Relaxed point defects in Hf7Ni8Sb4Sn4 (I-4m2)

Each is one defect in a periodic cell, named by the atoms that it adds and removes. Nearby atoms may have rearranged, and its site needn't be the most stable one. Unless it was free, the lattice is the bulk crystal's, which may come from another functional.

Ni in place of one Hf atom (Hf27Ni33Sb16Sn16, charge -2, atomic moments summing to 1.9 μB), loosely relaxed in r2SCAN+rVV10:
92
Lattice="-8.5134 -8.5134 0 8.5134 -8.5134 0 0 0 12.0705" pbc="T T T"
Hf 4.248 -12.773 0.002
Hf -4.258 -8.514 0.009
Hf 4.256 -8.519 0.009
Ni -2.152 -12.773 1.457
Ni 2.164 -12.773 1.484
Ni -6.313 -8.511 1.537
Ni -2.202 -8.523 1.535
Ni 2.2 -8.522 1.537
Ni 6.312 -8.509 1.535
Ni -2.131 -4.26 1.466
Ni 2.133 -4.26 1.468
Sn -0.007 -12.773 2.942
Sn -8.513 -8.512 2.918
Sn 0 -8.521 2.918
Hf -2.132 -10.65 3.008
Hf 2.135 -10.654 3.007
Hf -6.376 -10.634 3.011
Hf 6.379 -10.633 3.012
Sn -4.258 -8.515 3.014
Sn 4.256 -8.518 3.014
Hf -6.378 -6.379 3.007
Hf -2.134 -6.399 3.012
Hf 2.138 -6.399 3.011
Hf 6.382 -6.382 3.007
Sn -0.001 -4.26 3.016
Sn -4.249 -4.259 3.11
Sn 4.256 -4.26 3.101
Ni -4.259 -10.574 4.494
Ni 4.26 -10.572 4.497
Ni -4.253 -6.46 4.497
Ni 4.254 -6.459 4.494
Ni 0.001 -14.908 4.565
Ni 0 -10.638 4.565
Ni 0.002 -6.397 4.565
Ni 0.002 -2.123 4.565
Hf 0.003 -12.773 6.049
Sb -2.204 -10.725 6.037
Sb 2.201 -10.72 6.036
Hf -8.511 -8.511 6.036
Hf -4.254 -8.517 6.024
Hf 0.002 -8.522 6.036
Hf 4.259 -8.515 6.024
Sb -6.312 -6.312 6.037
Sb -2.204 -6.311 6.032
Sb 2.203 -6.313 6.032
Sb 6.31 -6.308 6.036
Hf 0.001 -4.26 6.044
Sb -2.204 -2.208 6.032
Sb 2.202 -2.207 6.032
Ni -6.395 -8.518 7.502
Ni -2.119 -8.517 7.503
Ni 2.119 -8.514 7.502
Ni 6.394 -8.516 7.503
Ni -2.046 -12.773 7.582
Ni 2.048 -12.773 7.581
Ni -2.051 -4.259 7.569
Ni 2.052 -4.26 7.569
Sn -4.253 -4.26 8.957
Sn 0 -4.26 9.05
Sn 4.252 -4.26 8.952
Hf -2.12 -14.888 9.07
Hf 2.121 -14.887 9.071
Sn 0 -12.773 9.123
Hf -2.12 -10.658 9.069
Hf 2.121 -10.659 9.07
Sn -4.259 -8.516 9.052
Sn 4.254 -8.517 9.052
Hf -2.121 -6.382 9.051
Hf 2.123 -6.381 9.053
Hf -2.121 -2.137 9.051
Hf 2.123 -2.138 9.052
Sn 0 -8.52 9.151
Sn 0 0.001 9.151
Ni -0.005 -14.839 10.519
Ni -0.006 -10.705 10.517
Ni 0 -6.314 10.526
Ni 0 -2.205 10.526
Ni -4.27 -10.65 10.598
Ni 4.275 -10.652 10.599
Ni -4.239 -6.381 10.599
Ni 4.243 -6.382 10.599
Sb -2.018 -14.929 12.066
Sb 2.015 -14.928 12.066
Hf -4.246 -12.773 12.062
Ni -0.016 -12.762 12.058
Sb -2.018 -10.616 12.066
Sb 2.015 -10.618 12.065
Sb -2.051 -6.466 12.067
Sb 2.049 -6.469 12.066
Hf 0.004 -4.26 12.059
Sb -2.052 -2.053 12.067
Sb 2.049 -2.051 12.066

Ni in place of one Sn atom (Hf28Ni33Sb16Sn15, charge -2, atomic moments summing to 1.8 μB), relaxed in r2SCAN+rVV10:
92
Lattice="-8.5134 -8.5134 0 8.5134 -8.5134 0 0 0 12.0705" pbc="T T T"
Sb -2.057 -10.571 0
Sb 2.054 -10.561 -0.001
Hf -4.253 -8.513 0.004
Hf 4.26 -8.517 0.003
Sb 6.457 -6.459 0
Ni -2.135 -12.772 1.453
Ni 2.138 -12.772 1.455
Ni -6.307 -8.521 1.542
Ni -2.199 -8.51 1.537
Ni 2.206 -8.509 1.542
Ni 6.313 -8.52 1.537
Ni -2.135 -4.258 1.461
Ni 2.138 -4.259 1.464
Sn 0.002 -8.515 2.919
Sn 0.001 -0.002 2.918
Sn 0 -12.772 3.003
Hf -6.372 -10.636 3.016
Hf -2.127 -10.642 3.016
Hf 2.134 -10.642 3.014
Hf 6.381 -10.636 3.015
Sn -4.254 -8.516 3.017
Sn 4.26 -8.515 3.017
Hf -6.379 -6.388 3.014
Hf -2.132 -6.395 3.015
Hf 2.142 -6.395 3.016
Hf 6.386 -6.389 3.016
Sn 0.001 -4.259 3.012
Sn -4.252 -12.772 3.103
Sn -4.255 -4.258 3.101
Ni -4.258 -10.572 4.49
Ni 4.263 -10.573 4.49
Ni -4.251 -6.457 4.489
Ni 4.256 -6.458 4.49
Ni 0.002 -14.91 4.564
Ni 0.003 -10.634 4.564
Ni 0.003 -6.394 4.563
Ni 0.002 -2.123 4.563
Hf 0.002 -17.019 6.038
Sb -6.31 -10.715 6.032
Sb -2.203 -10.721 6.031
Sb 2.205 -10.711 6.031
Hf -4.251 -8.516 6.027
Hf 0.002 -8.525 6.038
Hf 4.262 -8.514 6.027
Sb -6.308 -6.319 6.03
Sb -2.202 -6.309 6.031
Sb 2.204 -6.314 6.032
Sb 6.31 -6.309 6.031
Hf 0.007 -4.258 6.045
Sb -2.202 -2.208 6.031
Hf 0.012 -12.772 6.15
Ni 2.067 -12.772 7.548
Ni -6.397 -8.511 7.496
Ni -2.116 -8.511 7.497
Ni 2.116 -8.519 7.496
Ni 6.397 -8.519 7.497
Ni -2.029 -12.772 7.594
Ni -2.043 -4.259 7.57
Ni 2.06 -4.258 7.569
Sn -4.247 -4.259 8.948
Ni -0.028 -12.773 9.032
Sn -4.264 -8.506 9.048
Sn 4.249 -8.525 9.048
Hf 2.133 -6.384 9.047
Sn 0.007 -4.258 9.049
Sn 4.26 -4.259 8.957
Hf -2.122 -2.132 9.05
Hf 2.133 -2.133 9.047
Hf -2.033 -14.821 9.052
Hf 2.022 -14.769 9.058
Hf 2.022 -10.775 9.058
Hf -2.033 -10.723 9.053
Sn -8.505 -8.518 9.13
Sn 0.008 -8.513 9.131
Hf -2.122 -6.385 9.05
Ni -0.012 -14.845 10.532
Ni -0.012 -10.698 10.532
Ni 0.003 -6.315 10.529
Ni 0.002 -2.202 10.529
Ni -4.258 -10.652 10.601
Ni 4.255 -10.658 10.599
Ni -4.258 -6.372 10.599
Ni 4.256 -6.378 10.601
Hf 0.018 -12.772 11.912
Hf -4.245 -12.772 12.059
Hf 4.247 -12.772 12.056
Sb -6.46 -6.47 12.069
Sb -2.055 -6.459 12.065
Sb 2.054 -6.463 12.067
Hf 0.005 -4.258 12.054
Sb -2.055 -2.058 12.065
Sb 2.054 -2.054 12.066

Ni in place of one Sn atom (Hf28Ni33Sb16Sn15, charge -1, atomic moments summing to 1 μB), loosely relaxed in r2SCAN+rVV10:
92
Lattice="-8.5134 -8.5134 0 8.5134 -8.5134 0 0 0 12.0705" pbc="T T T"
Sb -2.073 -10.587 0.004
Sb 2.066 -10.573 0.004
Hf -4.255 -8.513 0
Hf 4.261 -8.516 0.001
Sb -6.455 -6.462 0.004
Sb 6.446 -6.45 0.004
Ni -2.132 -12.773 1.452
Ni 2.134 -12.773 1.451
Ni -6.31 -8.518 1.538
Ni -2.194 -8.517 1.527
Ni 2.203 -8.515 1.536
Ni 6.318 -8.517 1.53
Ni -2.132 -4.26 1.456
Ni 2.135 -4.26 1.46
Sn 0.001 -8.517 2.915
Sn 0.001 -0.001 2.916
Sn 0 -12.772 3.006
Hf -6.372 -10.634 3.016
Hf -2.127 -10.642 3.024
Hf 2.136 -10.642 3.021
Hf 6.383 -10.634 3.014
Sn -4.252 -8.516 3.014
Sn 4.261 -8.516 3.014
Hf -6.378 -6.39 3.02
Hf -2.131 -6.399 3.014
Hf 2.142 -6.398 3.015
Hf 6.385 -6.39 3.023
Sn 0.002 -4.259 3.011
Sn -4.252 -4.259 3.099
Sn 4.259 -4.259 3.104
Ni -4.257 -10.571 4.49
Ni 4.264 -10.574 4.489
Ni -4.25 -6.457 4.489
Ni 4.256 -6.46 4.49
Ni 0.003 -14.907 4.566
Ni 0.003 -10.637 4.565
Ni 0.003 -6.396 4.56
Ni 0.003 -2.123 4.561
Hf 0.002 -17.017 6.03
Sb -2.206 -10.723 6.035
Sb 2.208 -10.712 6.033
Hf -4.251 -8.516 6.026
Hf 0.003 -8.527 6.028
Hf 4.264 -8.515 6.026
Sb -6.307 -6.318 6.034
Sb -2.201 -6.309 6.03
Sb 2.204 -6.314 6.032
Sb 6.308 -6.306 6.035
Hf 0.008 -4.259 6.044
Sb -2.201 -2.208 6.031
Sb 2.203 -2.202 6.032
Hf 0.012 -12.771 6.15
Ni -6.398 -8.506 7.498
Ni -2.116 -8.515 7.499
Ni 2.117 -8.523 7.498
Ni 6.398 -8.516 7.5
Ni -2.019 -12.77 7.607
Ni 2.064 -12.769 7.553
Ni -2.043 -4.259 7.57
Ni 2.06 -4.258 7.57
Sn -4.244 -4.258 8.942
Ni -0.029 -12.772 9.029
Hf -6.377 -10.644 9.046
Sn -4.268 -8.503 9.047
Sn 4.249 -8.525 9.047
Hf -2.127 -6.386 9.049
Hf 2.139 -6.385 9.046
Sn 0.007 -4.26 9.047
Sn 4.258 -4.258 8.952
Hf -2.124 -2.131 9.048
Hf -2.044 -14.82 9.056
Hf 2.027 -14.758 9.064
Hf 2.034 -10.777 9.062
Hf -2.047 -10.719 9.055
Sn -8.505 -8.512 9.109
Sn 0.009 -8.517 9.1
Ni 0.002 -6.335 10.53
Ni 0.002 -2.188 10.53
Ni -0.015 -14.878 10.563
Ni -4.258 -10.652 10.597
Ni 4.254 -10.658 10.595
Ni -0.014 -10.642 10.574
Ni -4.261 -6.371 10.595
Ni 4.257 -6.378 10.597
Hf 0.018 -12.77 11.922
Hf 0.006 -4.26 12.046
Hf 4.251 -12.773 12.054
Sb -2.056 -6.459 12.065
Sb 2.055 -6.464 12.066
Hf 4.261 -4.26 12.057
Sb -2.055 -2.059 12.065
Sb 2.054 -2.054 12.066

Ni in place of one Sn atom (Hf28Ni33Sb16Sn15, charge -3, atomic moments summing to 0.9 μB), relaxed in r2SCAN+rVV10:
92
Lattice="-8.5134 -8.5134 0 8.5134 -8.5134 0 0 0 12.0705" pbc="T T T"
Sb -2.053 -10.566 -0.001
Sb 2.055 -10.562 -0.001
Hf -4.255 -8.515 0.003
Hf 4.259 -8.517 0.004
Sb -6.464 -6.468 0
Sb 6.458 -6.466 0.004
Ni -2.137 -12.771 1.453
Ni 2.138 -12.772 1.453
Ni -6.308 -8.522 1.543
Ni -2.201 -8.508 1.54
Ni 2.206 -8.507 1.543
Ni 6.311 -8.523 1.542
Ni -2.135 -4.259 1.46
Ni 2.138 -4.258 1.464
Sn 0.001 -8.513 2.918
Sn 0.001 -0.001 2.92
Sn 0 -12.77 3.003
Hf -6.373 -10.635 3.016
Hf -2.128 -10.642 3.016
Hf 2.134 -10.643 3.012
Hf 6.381 -10.636 3.014
Sn -4.255 -8.514 3.017
Sn 4.259 -8.515 3.017
Hf -6.381 -6.386 3.013
Hf -2.134 -6.394 3.016
Hf 2.141 -6.394 3.016
Hf 6.386 -6.387 3.016
Sn 0.001 -4.259 3.012
Sn -4.252 -12.771 3.102
Sn -4.257 -4.258 3.097
Ni -4.26 -10.57 4.489
Ni 4.266 -10.571 4.485
Ni -4.25 -6.457 4.488
Ni 4.254 -6.458 4.488
Ni 0.002 -14.908 4.565
Ni 0.002 -10.628 4.561
Ni 0.002 -6.393 4.564
Ni 0.003 -2.123 4.564
Hf 0.004 -17.016 6.041
Sb -6.309 -10.714 6.033
Sb -2.205 -10.721 6.03
Sb 2.21 -10.713 6.027
Hf -4.251 -8.515 6.03
Hf 0.004 -8.528 6.041
Hf 4.261 -8.514 6.028
Sb -6.31 -6.318 6.029
Sb -2.201 -6.313 6.034
Sb 2.204 -6.314 6.033
Sb 6.31 -6.316 6.029
Hf 0.005 -4.258 6.046
Sb -2.202 -2.205 6.032
Hf 0.006 -12.753 6.179
Ni 2.081 -12.776 7.537
Ni -6.396 -8.513 7.495
Ni -2.112 -8.518 7.498
Ni 2.115 -8.516 7.494
Ni 6.397 -8.517 7.497
Ni -2.067 -12.785 7.553
Ni -2.044 -4.258 7.569
Ni 2.054 -4.256 7.569
Sn -4.249 -4.256 8.948
Ni 0.002 -12.793 9.035
Hf -6.381 -10.643 9.05
Sn -4.255 -8.514 9.049
Sn 4.249 -8.52 9.049
Hf -2.123 -6.386 9.048
Hf 2.13 -6.383 9.047
Sn 0.003 -4.255 9.049
Sn 4.256 -4.258 8.951
Hf -2.026 -14.778 9.066
Hf 2.017 -14.755 9.067
Hf -1.989 -10.78 9.052
Hf 1.997 -10.786 9.051
Sn 0.005 -8.512 9.136
Hf -2.124 -2.13 9.05
Sn 0.003 -0.003 9.128
Ni -0.01 -14.87 10.542
Ni 0.002 -6.308 10.528
Ni 0.002 -2.201 10.53
Ni -4.251 -10.656 10.6
Ni -0.001 -10.673 10.555
Ni 4.256 -10.658 10.599
Ni -4.251 -6.373 10.604
Ni 4.251 -6.376 10.606
Hf 0.005 -12.774 11.879
Hf -4.24 -12.772 12.056
Hf 4.244 -12.772 12.053
Sb -6.456 -10.568 12.065
Sb -2.053 -6.458 12.066
Sb 2.052 -6.462 12.067
Hf 0.004 -4.256 12.054
Sb -2.057 -2.057 12.065

Ni in place of one Sb atom (Hf28Ni33Sb15Sn16, charge +1, atomic moments summing to 1.7 μB), relaxed in r2SCAN+rVV10:
92
Lattice="-8.5134 -8.5134 0 8.5134 -8.5134 0 0 0 12.0705" pbc="T T T"
Hf 0.066 -12.819 0.037
Sb 2.046 -10.558 0.009
Hf 4.253 -8.528 0.014
Sb 6.446 -6.448 0.015
Ni -6.317 -6.326 0.006
Hf -4.374 -4.377 0.004
Ni -6.383 -8.429 1.434
Ni -2.14 -12.774 1.474
Ni 2.107 -12.75 1.509
Ni -2.225 -8.511 1.523
Ni 2.197 -8.507 1.546
Ni 6.318 -8.514 1.53
Ni -2.161 -4.269 1.457
Ni 2.127 -4.248 1.463
Sn -0.012 -17.005 2.926
Sn -0.015 -8.51 2.913
Hf 2.115 -14.848 2.951
Sn -0.032 -12.752 3.048
Hf -6.398 -10.613 2.978
Hf -2.151 -10.624 3.008
Hf 2.127 -10.624 3.032
Hf 6.371 -10.638 3.011
Sn -4.285 -8.483 2.977
Sn 4.255 -8.507 3.022
Hf -2.148 -6.388 3.004
Hf 2.13 -6.391 3.017
Hf 6.37 -6.381 3.03
Sn -0.012 -4.257 3.006
Sn 4.256 -12.759 3.121
Sn 4.24 -4.248 3.108
Ni -4.274 -10.55 4.465
Ni 4.257 -10.565 4.502
Ni -4.272 -6.458 4.478
Ni 4.254 -6.45 4.502
Ni 0.003 -2.117 4.547
Ni -0.008 -14.902 4.566
Ni -0.012 -10.631 4.578
Ni -0.006 -6.39 4.557
Sb -2.216 -10.731 6.033
Sb 2.203 -10.725 6.045
Hf -8.505 -8.508 6.03
Hf -4.261 -8.511 6.004
Hf 0.001 -8.517 6.033
Hf 4.258 -8.515 6.03
Sb -6.313 -6.314 6.034
Sb -2.212 -6.31 6.021
Sb 2.199 -6.315 6.034
Hf 0.002 -4.258 6.038
Sb -2.203 -2.203 6.035
Sb 2.201 -2.206 6.014
Hf 0.006 -12.782 6.067
Sb 6.306 -6.311 6.05
Ni -6.388 -8.526 7.496
Ni -2.114 -8.529 7.491
Ni 2.121 -8.523 7.508
Ni 6.398 -8.517 7.515
Ni -2.031 -12.79 7.603
Ni 2.057 -12.79 7.589
Ni -2.047 -4.261 7.565
Ni 2.061 -4.261 7.565
Sn -4.249 -4.264 8.941
Sn 4.266 -4.278 8.949
Sn -4.24 -8.548 9.016
Hf -2.11 -6.394 9.039
Sn 0.006 -4.258 9.044
Hf 2.139 -2.149 9.039
Hf -2.098 -14.921 9.09
Sn 0.032 -12.8 9.087
Hf -2.109 -10.674 9.062
Hf 2.13 -10.669 9.068
Sn -8.496 -8.525 9.114
Sn 0.005 -8.531 9.145
Sn 4.254 -8.527 9.057
Hf -6.339 -6.405 9.122
Hf 2.126 -6.386 9.053
Hf -2.128 -2.144 9.059
Ni 0.005 -10.742 10.543
Ni 0.008 -6.321 10.524
Ni 0 -2.188 10.535
Ni 0.076 -14.913 10.625
Ni -4.255 -10.657 10.588
Ni 4.245 -10.675 10.607
Ni -4.238 -6.412 10.561
Ni 4.264 -6.389 10.602
Sb -6.448 -10.575 12.046
Hf -4.285 -8.463 12.028
Hf -4.251 -12.769 12.068
Sb -2.054 -10.574 12.068
Sb -2.045 -6.464 12.059
Sb 2.055 -6.461 12.068
Hf -0.008 -4.259 12.054
Sb -2.09 -2.089 12.068

Ni in place of one Sb atom (Hf28Ni33Sb15Sn16, charge -1, atomic moments summing to 1.7 μB), loosely relaxed in r2SCAN+rVV10:
92
Lattice="-8.5134 -8.5134 0 8.5134 -8.5134 0 0 0 12.0705" pbc="T T T"
Hf 0.091 -12.858 0.036
Sb 2.042 -10.558 0.009
Hf 4.249 -8.531 0.015
Sb 6.455 -6.466 0.016
Hf -4.362 -4.369 0.007
Ni -6.398 -8.466 1.448
Ni -2.139 -12.78 1.475
Ni 2.124 -12.73 1.513
Ni -2.236 -8.514 1.523
Ni 2.188 -8.503 1.547
Ni 6.292 -8.526 1.542
Ni -2.158 -4.274 1.464
Ni 2.125 -4.253 1.463
Hf 2.113 -14.859 2.899
Sn -0.025 -8.51 2.911
Sn 8.489 -8.5 2.921
Sn -0.023 -12.755 3.045
Hf -6.403 -10.611 2.979
Hf -2.157 -10.627 3.005
Hf 2.125 -10.618 3.035
Hf 6.362 -10.642 3.01
Sn -4.297 -8.493 2.978
Sn 4.245 -8.512 3.024
Hf -2.162 -6.391 2.999
Hf 2.125 -6.39 3.015
Hf 6.369 -6.389 3.023
Sn -0.016 -4.259 3.007
Sn 4.248 -12.759 3.127
Sn 4.239 -4.252 3.106
Ni -4.277 -10.554 4.468
Ni 4.252 -10.563 4.51
Ni -4.282 -6.462 4.475
Ni 4.248 -6.453 4.501
Ni -0.012 -14.904 4.563
Ni -0.015 -10.631 4.578
Ni -0.012 -6.394 4.558
Ni -0.002 -2.121 4.555
Sb -2.218 -10.733 6.033
Sb 6.308 -10.716 6.035
Hf -8.509 -8.511 6.035
Hf -4.269 -8.514 6.005
Hf -0.003 -8.519 6.034
Hf 4.255 -8.515 6.033
Sb -6.322 -6.322 6.035
Sb -2.22 -6.312 6.015
Sb 2.194 -6.32 6.033
Sb 6.304 -6.315 6.046
Hf -0.002 -4.26 6.038
Sb 2.197 -2.208 6.019
Hf 0.003 -12.784 6.069
Sb 2.201 -10.733 6.05
Ni -6.392 -8.529 7.504
Ni -2.117 -8.529 7.488
Ni 2.117 -8.526 7.507
Ni 6.392 -8.519 7.512
Ni -2.04 -12.79 7.598
Ni 2.051 -12.795 7.593
Ni -2.05 -4.264 7.557
Ni 2.057 -4.265 7.564
Sn -4.25 -4.267 8.944
Sn -4.24 -8.54 9.026
Hf -2.104 -6.391 9.033
Sn -0.001 -4.267 9.044
Sn 4.26 -4.275 8.956
Hf 2.124 -2.145 9.044
Hf -2.105 -14.92 9.084
Sn 0.019 -12.816 9.092
Hf -2.11 -10.675 9.063
Hf 2.123 -10.68 9.071
Sn 4.251 -8.531 9.059
Hf 2.124 -6.389 9.052
Hf -2.13 -2.15 9.06
Sn 0.008 -0.022 9.14
Sn 0.003 -8.539 9.152
Hf -6.35 -6.411 9.174
Ni 0.002 -10.75 10.541
Ni 0.012 -6.326 10.52
Ni -0.013 -2.22 10.524
Ni 0.053 -14.911 10.615
Ni -4.263 -10.653 10.589
Ni 4.242 -10.671 10.604
Ni -4.213 -6.395 10.561
Ni 4.259 -6.39 10.603
Hf -4.329 -8.429 12.037
Sb 2.048 -2.061 12.043
Ni 2.183 -14.821 12.052
Hf -4.252 -12.771 12.069
Sb -2.062 -10.58 12.067
Sb -2.044 -6.471 12.054
Sb 2.054 -6.462 12.066
Hf -0.017 -4.267 12.052
Sb -2.093 -2.093 12.069

Ni in place of one Sb atom (Hf28Ni33Sb15Sn16, charge +2, atomic moments summing to 1 μB), relaxed in r2SCAN+rVV10:
92
Lattice="-8.5134 -8.5134 0 8.5134 -8.5134 0 0 0 12.0705" pbc="T T T"
Hf 0.059 -12.813 0.037
Sb 2.047 -10.56 0.006
Hf 4.253 -8.525 0.012
Sb 6.444 -6.448 0.017
Ni -6.323 -6.337 0.004
Hf -4.36 -4.364 0.002
Ni -6.391 -8.406 1.415
Ni -2.141 -12.772 1.474
Ni 2.11 -12.758 1.5
Ni -2.223 -8.512 1.523
Ni 2.195 -8.509 1.545
Ni 6.325 -8.516 1.525
Ni -2.158 -4.268 1.458
Ni 2.126 -4.247 1.463
Sn -0.014 -17.002 2.929
Sn -0.014 -8.513 2.914
Hf 2.116 -14.847 2.96
Sn -0.032 -12.756 3.046
Hf -6.399 -10.609 2.975
Hf -2.148 -10.623 3.01
Hf 2.129 -10.628 3.026
Hf 6.376 -10.638 3.013
Sn -4.287 -8.485 2.977
Sn 4.255 -8.51 3.022
Hf -2.143 -6.389 3.006
Hf 2.13 -6.389 3.015
Hf 6.37 -6.379 3.031
Sn -0.01 -4.257 3.007
Sn 4.257 -12.763 3.116
Sn 4.237 -4.249 3.107
Ni -4.274 -10.552 4.467
Ni 4.256 -10.569 4.502
Ni -4.272 -6.455 4.48
Ni 4.251 -6.448 4.505
Ni 0.004 -2.117 4.545
Ni -0.008 -14.901 4.568
Ni -0.011 -10.632 4.576
Ni -0.007 -6.392 4.557
Sb -2.219 -10.735 6.034
Sb 2.201 -10.728 6.043
Hf -8.507 -8.509 6.03
Hf -4.259 -8.511 6.005
Hf 0 -8.518 6.033
Hf 4.26 -8.516 6.031
Sb -6.317 -6.318 6.035
Sb -2.211 -6.312 6.023
Sb 2.193 -6.323 6.034
Hf 0.002 -4.257 6.037
Sb -2.204 -2.204 6.035
Sb 2.199 -2.207 6.013
Hf 0.006 -12.78 6.067
Sb 6.305 -6.313 6.052
Ni -6.388 -8.524 7.496
Ni -2.115 -8.529 7.492
Ni 2.12 -8.523 7.508
Ni 6.398 -8.517 7.516
Ni -2.033 -12.789 7.602
Ni 2.058 -12.792 7.589
Ni -2.048 -4.261 7.565
Ni 2.065 -4.263 7.562
Sn -4.25 -4.261 8.943
Sn -4.241 -8.548 9.018
Hf -2.112 -6.39 9.041
Sn 0.006 -4.259 9.045
Sn 4.266 -4.279 8.951
Hf 2.142 -2.148 9.038
Hf -2.096 -14.921 9.092
Sn 0.03 -12.804 9.089
Hf -2.108 -10.67 9.061
Hf 2.131 -10.665 9.066
Sn -8.494 -8.527 9.113
Sn 0.002 -8.531 9.143
Sn 4.255 -8.526 9.056
Hf -6.336 -6.402 9.121
Hf 2.129 -6.385 9.054
Hf -2.128 -2.14 9.057
Ni 0.004 -10.738 10.545
Ni 0.007 -6.323 10.525
Ni -0.001 -2.18 10.54
Ni 0.094 -14.921 10.645
Ni -4.254 -10.657 10.589
Ni 4.246 -10.673 10.606
Ni -4.243 -6.407 10.567
Ni 4.264 -6.389 10.602
Sb -6.447 -10.575 12.043
Hf -4.281 -8.464 12.03
Hf -4.253 -12.77 12.068
Sb -2.06 -10.579 12.067
Sb -2.045 -6.464 12.061
Sb 2.054 -6.462 12.068
Hf -0.006 -4.258 12.056
Sb -2.093 -2.091 12.068

Ni in place of one Sb atom (Hf28Ni33Sb15Sn16, charge -2, atomic moments summing to 2.4 μB), loosely relaxed in r2SCAN+rVV10:
92
Lattice="-8.5134 -8.5134 0 8.5134 -8.5134 0 0 0 12.0705" pbc="T T T"
Hf 0.1 -12.858 0.008
Sb 2.042 -10.556 0.012
Hf 4.251 -8.529 0.011
Sb 6.465 -6.469 0.009
Ni -6.346 -6.353 0.002
Hf -4.396 -4.398 0.001
Ni -2.137 -12.784 1.471
Ni 2.117 -12.716 1.522
Ni -6.36 -8.495 1.497
Ni -2.228 -8.514 1.528
Ni 2.192 -8.501 1.546
Ni 6.293 -8.53 1.539
Ni -2.162 -4.28 1.464
Ni 2.127 -4.258 1.466
Hf 2.131 -14.876 2.882
Sn -0.022 -8.509 2.911
Sn 8.5 -8.505 2.914
Sn -0.019 -12.761 3.034
Hf -6.394 -10.63 2.997
Hf -2.152 -10.632 3.006
Hf 2.125 -10.619 3.035
Hf 6.368 -10.643 3.01
Sn -4.288 -8.513 2.996
Sn 4.249 -8.514 3.02
Hf -2.166 -6.396 2.998
Hf 2.127 -6.391 3.016
Hf 6.377 -6.396 3.016
Sn -0.019 -4.263 3.007
Sn 4.247 -12.759 3.124
Sn 4.248 -4.259 3.106
Ni -4.271 -10.571 4.484
Ni 4.255 -10.562 4.51
Ni -4.275 -6.463 4.48
Ni 4.25 -6.457 4.498
Ni -0.012 -14.908 4.559
Ni -0.01 -10.63 4.577
Ni -0.009 -6.395 4.56
Ni -0.003 -2.125 4.56
Sb -2.213 -10.728 6.034
Sb 2.202 -10.73 6.049
Sb 6.309 -10.715 6.034
Hf -8.509 -8.511 6.035
Hf -4.267 -8.515 6.011
Hf -0.003 -8.519 6.034
Hf 4.257 -8.515 6.031
Sb -6.323 -6.323 6.034
Sb -2.218 -6.31 6.016
Sb 2.197 -6.316 6.034
Sb 6.305 -6.314 6.04
Hf -0.001 -4.26 6.04
Sb 2.198 -2.208 6.028
Hf 0.002 -12.783 6.06
Ni -6.396 -8.527 7.507
Ni -2.115 -8.525 7.49
Ni 2.118 -8.522 7.506
Ni 6.391 -8.518 7.508
Ni -2.054 -12.783 7.583
Ni 2.051 -12.788 7.587
Ni -2.047 -4.26 7.557
Ni 2.055 -4.264 7.569
Sn -4.247 -4.266 8.939
Sn -4.249 -8.532 9.032
Hf -2.104 -6.39 9.032
Sn -0.002 -4.264 9.048
Sn 4.256 -4.267 8.957
Hf -2.112 -14.908 9.072
Sn 0.001 -12.799 9.071
Hf -2.118 -10.666 9.063
Hf 2.122 -10.681 9.07
Sn 4.251 -8.529 9.057
Hf 2.124 -6.386 9.054
Hf -2.129 -2.145 9.059
Hf 2.121 -2.14 9.053
Sn 0.005 -8.535 9.151
Hf -6.365 -6.385 9.184
Sn 0.008 -0.014 9.15
Ni 0.001 -10.739 10.538
Ni -4.203 -6.397 10.543
Ni 0.013 -6.323 10.521
Ni -0.015 -2.22 10.528
Ni 0.019 -14.872 10.566
Ni -4.268 -10.651 10.594
Ni 4.236 -10.673 10.601
Ni 4.256 -6.387 10.601
Hf -4.252 -12.769 12.069
Sb -2.065 -10.58 12.068
Hf -4.34 -8.415 12.06
Sb -2.046 -6.47 12.052
Sb 2.054 -6.461 12.067
Hf -0.014 -4.264 12.057
Sb -2.104 -2.105 12.068
Sb 2.046 -2.05 12.055
